Relaxed structures: amorphous Ge26Ag7Se45Te22

A learned potential made each cell by melting and quenching, and DFT then relaxed it at 0 K.

A cell of the glass, with its volume free (Ag6Ge26Se45Te22), relaxed in r2SCAN+rVV10:
99
Lattice="14.3401 0 0 0 14.3401 0 0 0 14.3401" pbc="T T T"
Ge 13.916 4.31 0.174
Ge 10.463 11.6 0.249
Ge 4.283 9.496 0.418
Se 6.5 3.402 0.554
Ag 6.085 12.846 0.722
Se 5.135 7.221 0.838
Te 8.584 7.213 1.065
Ge 1.708 3.745 1.158
Se 1.484 1.421 1.603
Se 9.871 0.637 1.719
Se 8.451 11.252 1.66
Te 12.69 13.528 1.854
Te 12.109 3.629 1.958
Te 13.792 8.394 2.356
Se 0.467 12.132 2.498
Ge 11.088 9.163 2.642
Te 4.376 10.851 2.595
Ge 13.726 1.581 2.785
Ag 7.327 2.118 2.814
Ge 8.544 13.282 2.84
Se 6.362 14.078 3.057
Ag 13.186 5.856 3.185
Te 2.138 5.168 3.285
Te 4.747 4.198 3.538
Ge 11.496 11.67 3.56
Se 3.023 9.025 3.951
Se 8.093 4.224 4.066
Se 7.84 8.155 4.361
Ag 6.054 6.337 4.789
Se 9.828 12.891 4.8
Se 3.119 0.404 4.926
Ge 13.498 8.978 4.866
Se 11.181 8.547 5.049
Te 13.792 11.68 4.993
Se 13.626 1.72 5.189
Ge 4.325 2.416 5.505
Te 13.773 5.169 5.852
Ge 7.964 3.18 6.101
Ge 3.946 9.419 6.106
Se 5.723 10.934 6.248
Ge 1.399 1.29 6.307
Ge 7.437 9.236 6.348
Se 9.903 1.795 6.435
Se 6.289 1.525 6.455
Se 11.376 5.279 6.794
Te 0.405 7.634 6.794
Te 4.664 7.038 7.129
Te 2.638 3.415 7.196
Se 2.129 10.53 7.194
Se 9.222 10.614 7.191
Te 11.562 13.628 7.486
Se 8.166 4.519 8.09
Te 12.843 11.254 8.14
Se 1.033 14.014 8.065
Ag 12.195 7.514 8.265
Se 6.757 7.945 8.252
Ge 9.581 2.647 8.633
Se 13.745 2.77 8.803
Ge 11.682 3.94 8.831
Te 8.635 13.034 8.829
Ge 13.303 0.418 9.116
Te 10.723 9.631 9.168
Te 4.532 13.18 9.324
Ge 3.098 11.012 9.355
Te 1.798 5.582 9.97
Se 6.665 12.039 10.148
Se 8.923 1.065 10.191
Se 1.544 8.116 10.247
Se 11.98 5.693 10.466
Te 3.994 8.89 10.54
Se 1.072 11.344 10.631
Se 8.961 7.528 10.776
Se 2.253 1.308 11.139
Se 5.598 2.817 11.215
Se 12.666 8.822 11.42
Ge 14.096 5.186 11.529
Te 13.094 13.791 11.559
Ag 7.156 8.88 12.295
Se 8.989 4.035 12.429
Ge 10.445 8.351 12.38
Ge 3.15 13.567 12.35
Se 14.059 3.04 12.503
Ge 3.718 2.341 12.615
Se 9.461 10.48 12.664
Te 11.496 1.307 12.831
Ge 7.253 2.415 12.855
Se 5.701 6.622 12.956
Ge 1.183 10.672 13.004
Se 7.523 0.033 13.068
Te 5.498 11.017 13.12
Se 13.143 10.321 13.227
Se 13.969 6.484 13.535
Se 3.173 4.382 13.763
Ge 9.772 13.945 13.829
Ge 7.58 5.318 13.904
Se 2.197 8.718 13.903
Se 4.161 0.667 14.211
Se 1.545 12.629 14.184
Se 10.861 6.924 14.264

A cell of the glass, with its volume free (Ag8Ge26Se45Te22), relaxed in r2SCAN+rVV10:
101
Lattice="14.4041 0 0 0 14.4041 0 0 0 14.4041" pbc="T T T"
Te 13.125 11.183 0.004
Se 2.58 10.963 0.119
Te 5.353 2.167 0.182
Ge 2.779 2.507 0.341
Te 8.774 13.494 0.318
Se 1.762 0.334 0.447
Se 6.696 10.223 0.446
Ge 6.229 12.621 0.502
Te 8.838 4.204 0.624
Te 0.338 7.142 0.558
Ag 10.448 11.311 0.638
Ag 12.403 13.706 0.633
Ge 4.375 9.525 0.754
Se 13.079 2.9 1.115
Te 5.288 5.632 1.104
Te 11.198 7.85 1.506
Se 11.753 1.264 2.23
Ge 3.016 6.577 2.304
Se 2.409 3.612 2.436
Ge 9.594 5.921 2.444
Ge 9.734 2.7 2.571
Te 4.553 13.01 2.611
Ag 5.433 1.21 2.859
Ge 0.045 3.747 2.926
Se 4.027 8.904 2.981
Ag 7.114 9.827 2.952
Se 10.221 9.849 2.994
Te 9.14 13.453 3.089
Te 13.998 6.261 3.214
Se 14.24 9.862 3.227
Ge 6.244 5.674 3.469
Se 8.013 7.295 3.628
Se 8.051 1.327 3.712
Se 10.62 4.407 3.989
Ag 6.711 12.436 4.2
Ge 12.251 9.924 4.372
Se 13.432 13.362 4.367
Se 4.144 6.018 4.674
Se 2.678 13.268 4.713
Se 3.82 1.942 4.973
Se 0.249 2.566 5.047
Se 7.134 4.028 4.992
Ag 0.925 11.375 5.038
Se 6.788 10.122 5.491
Se 10.908 1.368 5.681
Te 11.615 12.086 5.688
Ge 4.888 3.9 5.807
Ge 13.239 0.806 5.906
Se 11.891 8.079 5.88
Ge 3.999 14.323 6.347
Te 1.426 6.453 6.67
Te 2.694 9.613 6.709
Te 9.004 9.949 6.725
Se 6.322 13.79 6.739
Te 6.044 7.354 7.06
Ge 13.847 8.026 7.249
Te 13.706 4.641 7.296
Se 9.802 5.776 7.356
Se 0.377 10.248 7.594
Ge 10.121 1.283 7.916
Ge 8.467 7.664 7.945
Se 14.054 0.224 7.987
Se 4.197 3.903 8.097
Se 8.095 2.509 8.167
Se 9.475 13.427 8.351
Te 3.134 13.841 8.755
Ag 0.398 2.51 8.887
Ge 5.561 12.84 8.876
Ge 5.171 5.921 9.007
Se 5.954 10.479 9.004
Ge 9.639 4.1 9.061
Ge 3.776 9.537 9.135
Se 11.561 2.64 9.223
Te 12.99 6.562 9.278
Se 3.56 7.334 10.088
Se 8.578 8.323 10.21
Se 12.012 10.996 10.236
Ge 10.337 12.666 10.422
Te 2.149 3.781 10.545
Ag 1.028 6.344 10.609
Se 6.428 4.902 10.732
Se 2.58 10.888 10.676
Ge 6.853 13.327 10.992
Se 9.86 4.67 11.331
Ge 8.196 6.355 11.444
Se 8.471 11.635 11.445
Se 0.55 13.423 11.474
Se 7.271 1.13 11.624
Se 11.349 14.161 11.94
Ge 12.923 12.284 12.065
Ge 4.811 0.921 12.254
Se 11.535 7.903 12.285
Se 0.467 8.357 12.288
Ge 2.472 9.474 12.644
Se 5.156 12.724 12.647
Te 14.334 0.837 13.153
Te 1.705 4.33 13.228
Se 4.193 7.973 13.357
Te 12.426 6.023 13.735
Se 8.019 7.113 13.665
Ge 9.815 8.923 13.757

A cell of the glass, with its volume free (Ag6Ge26Se45Te22), relaxed in r2SCAN+rVV10:
99
Lattice="14.358 0 0 0 14.358 0 0 0 14.358" pbc="T T T"
Ge 11.189 13.395 0.217
Ge 9.526 10.614 0.356
Ge 7.915 2.67 0.826
Ge 1.399 9.391 0.815
Se 12.062 5.345 0.928
Se 8.993 12.893 0.982
Se 7.728 5.057 1.087
Se 10.208 2.075 1.168
Se 13.59 8.475 1.231
Te 2.819 14.209 1.302
Se 0.927 11.602 1.388
Se 1.593 5.243 1.508
Se 12.895 14.014 1.687
Te 9.692 8.611 1.887
Se 3.51 8.793 1.927
Ge 4.63 3.247 2.128
Ge 12.947 11.436 2.143
Se 6.417 1.493 2.183
Ge 13.827 6.349 2.161
Ge 3.914 6.096 2.375
Ge 11.325 3.732 2.507
Se 2.809 1.838 2.908
Se 6.198 11.51 2.991
Se 13.353 2.752 3.247
Ge 7.74 5.179 3.531
Se 2.759 9.542 4.13
Te 6.822 7.501 4.239
Te 10.133 4.84 4.513
Se 13.928 6.283 4.468
Se 3.036 5.825 4.649
Ge 4.46 11.108 4.577
Se 10.612 0.394 4.72
Se 9.588 11.172 4.685
Se 6.281 3.738 4.776
Ge 13.176 8.654 4.968
Ge 7.34 11.852 5.07
Se 3.366 13.136 5.15
Ge 12.474 1.751 5.24
Ge 5.23 5.79 5.528
Se 13.18 12.082 5.667
Se 7.21 14.099 5.892
Ge 10.85 12.739 6.029
Te 0.24 0.568 6.283
Se 5.89 10.448 6.398
Te 3.931 2.216 6.477
Se 11.384 7.909 6.641
Ge 4.942 14.149 6.615
Se 0.655 8.932 6.686
Te 12.357 3.781 6.905
Te 0.836 3.236 6.993
Ge 14.175 10.914 7.607
Ag 10.52 10.059 7.923
Te 4.543 5.847 8.087
Se 8.653 5.534 8.17
Se 9.997 12.729 8.154
Se 1.795 12.022 8.383
Te 12.688 6.716 8.501
Te 5.267 3.306 8.717
Se 8.146 9.442 8.715
Te 12.894 14.187 8.739
Te 9.052 1.7 8.918
Se 4.762 13.878 9.006
Ag 11.774 2.44 9.289
Se 12.727 10.384 9.435
Ge 8.711 7.423 9.631
Te 6.229 11.811 9.72
Ge 0.84 13.647 9.854
Ge 8.849 4.011 9.987
Se 3.854 8.887 10.242
Te 2.426 1.345 10.294
Ge 14.114 8.414 10.325
Te 0.158 2.999 10.509
Ge 10.976 6.84 10.58
Te 11.855 12.79 11.07
Se 10.877 4.494 11.217
Ag 8.964 0.515 11.33
Se 7.064 7.135 11.289
Ge 3.709 11.175 11.316
Se 2.073 5.783 11.573
Se 7.069 4.405 11.654
Se 7.452 12.784 11.726
Se 12.409 7.939 12.079
Ge 3.155 7.815 12.198
Te 0.14 12.681 12.181
Se 11.252 0.477 12.632
Te 7.131 1.974 12.797
Se 1.439 9.377 12.791
Se 8.399 9.959 12.753
Ag 3.05 0.729 12.961
Te 14.145 2.958 13.267
Te 8.694 7.496 13.497
Se 4.786 11.037 13.546
Te 5.359 13.514 13.484
Ge 1.934 4.459 13.577
Se 3.983 3.255 13.768
Se 4.801 7.853 13.83
Se 11.858 11.127 14.043
Ag 0.452 0.354 14.163
Ag 5.374 5.411 14.192

A cell of the glass, with its volume free (Ag8Ge26Se45Te22), relaxed in r2SCAN+rVV10:
101
Lattice="14.3865 0 0 0 14.3865 0 0 0 14.3865" pbc="T T T"
Te 3.347 12.088 0.233
Se 1 4.914 0.267
Ge 12.103 7.818 0.256
Ge 12.457 0.603 0.386
Se 8.708 2.669 0.592
Ge 7.07 9.972 0.837
Te 9.593 10.807 1.118
Se 13.139 2.745 1.25
Te 8.441 6.341 1.261
Ge 8.335 0.5 1.553
Te 6.726 3.919 1.645
Te 14.342 7.84 1.599
Te 0.964 10.488 1.795
Se 10.406 8.392 1.909
Ge 5.97 14.111 1.875
Se 6.723 8.013 2.243
Se 3.121 9.081 2.184
Se 12.369 11.481 2.357
Ge 11.933 13.798 2.489
Se 2.259 2.826 2.597
Te 5.871 11.564 2.644
Ge 0.029 2.254 3.192
Se 14.186 14.264 3.352
Te 12.718 5.562 3.615
Ag 8.581 11.87 3.55
Te 9.705 0.056 3.802
Te 9.785 4.982 3.846
Ge 5.074 0.639 4.028
Ag 7.598 3.194 4.279
Ge 3.7 2.651 4.466
Se 5.18 4.601 4.535
Ge 2.833 8.629 4.492
Ag 11.93 10.91 4.803
Se 3.478 13.308 4.819
Se 13.562 3.615 4.984
Se 1.904 6.489 5.023
Se 6.954 0.911 5.337
Te 13.626 8.725 5.464
Ag 0.684 13.034 5.511
Se 4.951 8.382 5.567
Te 9.256 10.031 5.626
Se 9.869 3.29 5.872
Ge 4.075 6.193 5.95
Te 1.439 10.347 5.934
Ge 8.058 7.615 6.09
Te 7.242 11.812 6.422
Se 2.442 2.48 6.5
Se 10.528 6.929 6.599
Se 12.221 1.046 6.821
Se 12.191 11.66 7.341
Te 4.202 13.119 7.297
Ge 9.643 4.853 7.774
Te 13.737 13.639 7.835
Ge 3.933 1.285 7.92
Ge 13.632 8.306 8.088
Te 8.583 13.558 8.149
Se 4.405 5.422 8.155
Se 7.152 8.53 8.266
Se 6.117 2.078 8.489
Se 11.978 4.55 8.545
Se 0.774 6.561 8.689
Se 11.294 7.905 8.682
Ge 11.651 2.221 8.854
Ge 10.424 11.586 9.105
Ge 5.595 7.061 9.417
Se 0.172 10.024 9.484
Ag 9.143 9.397 9.668
Se 9.556 1.825 9.835
Ag 8.208 4.074 9.76
Se 2.969 1.376 10.086
Se 13.635 1.92 10.103
Ge 1.601 8.21 10.192
Se 3.972 8.826 10.181
Se 7.641 12.752 10.476
Se 5.349 13.211 10.464
Ge 5.333 1.281 10.615
Se 11.618 12.991 10.625
Te 6.45 5.454 11.255
Se 2.367 4.486 11.371
Te 11.709 5.383 11.397
Ag 9.03 6.408 11.393
Ge 0.568 14.073 11.774
Ge 12.912 3.102 12.042
Ag 8.381 0.392 12.125
Te 2.339 12.055 12.062
Te 9.359 8.988 12.33
Se 6.457 2.103 12.441
Se 0.924 7.931 12.431
Te 12.171 9.282 12.445
Ge 0.874 3.332 12.889
Ge 11.413 12.048 12.902
Se 11.217 1.641 13.01
Ge 3.948 9.16 13.019
Se 6.362 9.925 12.971
Ge 2.323 6.11 13.096
Se 1.766 1.216 13.361
Se 13.662 13.109 13.774
Se 4.371 6.874 13.894
Se 11.471 5.598 14.12
Se 4.882 14.207 14.186
Se 9.257 13.476 14.282

A cell of the glass, with its volume free (Ag6Ge26Se45Te22), relaxed in r2SCAN+rVV10:
99
Lattice="14.2766 0 0 0 14.2766 0 0 0 14.2766" pbc="T T T"
Te 12.718 10.866 0.148
Se 9.164 11.841 0.123
Ge 2.588 11.014 0.185
Ge 13.201 5.951 0.27
Ge 2.525 5.671 0.409
Se 6.926 8.807 0.369
Ge 0.353 13.865 0.5
Ge 10.231 9.65 0.579
Se 7.787 0.511 0.952
Se 4.246 4.096 1.008
Se 3.147 7.882 1.137
Se 10.997 6.105 1.273
Se 7.243 6.62 1.342
Se 1.527 1.451 1.362
Se 0.628 5.159 1.783
Te 4.403 12.443 1.761
Ge 6.401 2.069 2.163
Ge 9.096 13.145 2.23
Se 0.633 12.345 2.329
Ag 11.411 14.265 2.424
Se 7.965 4.005 2.47
Ge 2.445 13.892 2.645
Se 11.947 2.91 2.899
Ge 10.207 4.529 3.038
Te 12.811 7.943 3.079
Se 7.765 11.246 3.273
Te 10.601 9.74 3.361
Se 4.664 9.164 4.035
Se 0.585 9.292 3.961
Se 6.153 0.664 4.206
Se 2.873 2.726 4.288
Ag 11.409 12.189 4.417
Se 13.058 14.235 4.435
Se 2.294 0.515 4.864
Ge 11.738 1.818 5.014
Se 9.433 1.232 5.127
Se 9.846 5.639 5.054
Te 3.825 7.084 5.259
Ge 4.879 2.175 5.499
Ge 1.304 7.724 5.55
Se 0.206 5.581 5.587
Ag 12.072 6.774 5.578
Ge 8.152 11.155 5.605
Se 2.398 11.61 5.627
Se 5.997 4.274 5.764
Se 7.902 8.782 5.851
Ge 4.463 10.5 5.993
Te 6.097 12.521 6.562
Se 9.986 12.037 6.741
Te 8.33 3.404 6.906
Te 12.144 3.119 7.198
Se 13.715 12.66 7.285
Ge 9.896 0.289 7.431
Ge 0.457 2.11 7.381
Ge 1.152 11.042 7.547
Ag 4.135 4.852 7.558
Te 3.791 1.131 7.732
Te 1.391 4.791 7.825
Se 0.829 8.645 7.782
Te 12.197 8.299 7.919
Se 7.53 1.197 7.971
Ge 7.855 8.315 8.164
Se 4.421 9.486 8.161
Se 9.877 6.979 8.522
Se 6.18 6.607 8.652
Ge 5.958 11.223 8.917
Se 7.624 4.848 9.208
Ge 14.059 13.198 9.597
Te 4.15 2.998 9.699
Se 7.897 10.12 9.7
Te 12.99 6.256 9.913
Te 0.262 1.406 10.045
Te 1.878 11.596 9.992
Se 9.998 3.208 10.288
Se 5.257 12.912 10.411
Ag 6.539 1.935 10.563
Se 12.049 12.429 10.627
Ge 10.71 7.11 10.847
Te 8.57 0.172 11.228
Se 10.532 9.391 11.536
Te 0.665 9.261 11.633
Ge 11.097 1.367 11.705
Ge 12.649 10.46 11.777
Te 1.929 5.506 12.129
Se 5.072 6.526 12.324
Te 7.021 12.312 12.289
Ge 9.256 3.984 12.375
Te 3.509 0.698 12.463
Te 13.614 4.378 12.464
Se 9.204 6.374 12.486
Se 4.235 10.33 12.572
Se 7.019 3.289 12.976
Se 1.833 13.039 12.962
Se 10.786 2.839 13.741
Ge 4.78 8.412 13.766
Se 13.929 8.218 14.001
Ge 6.02 5.197 14.082
Te 12.091 13.675 14.138
Ag 5.511 14.116 14.069

A cell of the glass, with its volume free (Ag8Ge26Se45Te22), relaxed in r2SCAN+rVV10:
101
Lattice="14.5096 0 0 0 14.5096 0 0 0 14.5096" pbc="T T T"
Se 12.674 10.317 0.241
Ge 2.074 8.847 0.268
Ge 0.53 6.072 0.424
Ge 2.901 11.9 0.483
Se 7.805 1.048 0.787
Te 12.021 2.364 1.14
Se 2.684 6.745 1.232
Ge 11.876 12.251 1.325
Ge 8.046 5.34 1.475
Se 10.279 6.194 1.506
Se 6.925 7.496 1.487
Se 1.191 10.621 1.613
Te 4.543 13.213 2.057
Se 9.682 11.881 2.153
Se 4.429 2.814 2.319
Ge 11.873 4.604 2.36
Se 13.777 6.08 2.457
Ge 6.65 2.039 2.634
Se 1.106 1.552 2.828
Se 13.49 13.105 2.838
Ge 3.316 0.822 3.117
Se 9.95 0.755 3.237
Se 7.825 3.963 3.389
Ge 6.404 7.815 3.76
Se 6.454 10.232 3.959
Te 3.929 7.222 4.338
Ge 9.586 13.057 4.282
Te 6.631 0.234 4.423
Se 10.889 8.972 4.559
Se 11.5 4.215 4.691
Ge 12.053 13.086 4.739
Te 2.565 11.609 4.913
Ge 10.735 1.984 5.059
Te 1.007 3.12 5.08
Ag 3.813 3.381 5.296
Se 7.76 6.555 5.285
Se 3.932 0.58 5.447
Ag 0.464 9.955 5.522
Ag 8.374 11.228 5.578
Ge 4.81 10.456 5.743
Se 12.61 0.662 5.939
Te 0.177 7.35 6.035
Ge 9.505 7.856 6.173
Te 1.354 0.645 6.352
Se 13.087 11.677 6.493
Ge 11.644 9.818 6.678
Se 9.109 2.022 6.792
Te 4.592 8.101 6.935
Se 5.979 12.162 6.981
Se 10.852 6.242 7.347
Te 4.841 4.444 7.603
Ge 12.674 7.752 7.597
Te 1.959 12.127 7.581
Se 0.524 4.137 7.842
Te 9.227 9.911 7.821
Ag 2.009 8.209 7.919
Ge 11.395 14.401 8.184
Te 10.783 2.479 8.679
Ge 4.307 12.545 8.663
Ge 2.598 4.495 8.88
Ag 0.943 1.731 9.016
Te 7.687 6.362 8.983
Se 13.765 14.223 9.133
Se 3.592 0.196 9.317
Se 0.215 9.789 9.27
Te 7.887 12.938 9.554
Ge 5.928 8.366 9.717
Te 6.719 2.955 9.876
Se 2.177 6.544 10.071
Te 13.292 7.646 10.153
Se 4.366 11.082 10.515
Se 11.512 5.328 10.63
Se 11.461 11.621 10.562
Ge 4.612 1.734 10.835
Se 2.605 3.043 10.823
Te 9.424 7.16 11.013
Ge 13.502 12.78 10.993
Se 0.741 11.153 11.16
Ag 6.244 5.237 11.37
Ge 6.554 11.589 11.423
Te 9.82 13.547 11.388
Te 4.253 7.141 11.475
Ag 11.443 9.154 11.529
Se 12.964 1.934 11.716
Se 8.398 1.981 11.727
Te 7.265 9.078 11.968
Ge 13.35 14.374 12.918
Se 11.663 5.39 13
Se 2.176 13.189 13.076
Se 4.74 1.438 13.166
Se 0.288 7.95 13.447
Ge 6.93 2.292 13.54
Ge 13.011 3.476 13.519
Se 6.447 12.6 13.476
Ag 8.872 11.769 13.731
Se 0.81 4.043 13.792
Te 10.335 9.491 13.995
Se 3.998 10.015 13.987
Se 6.679 4.637 14.065
Se 11.366 13.997 14.198
Se 0.775 0.142 14.304
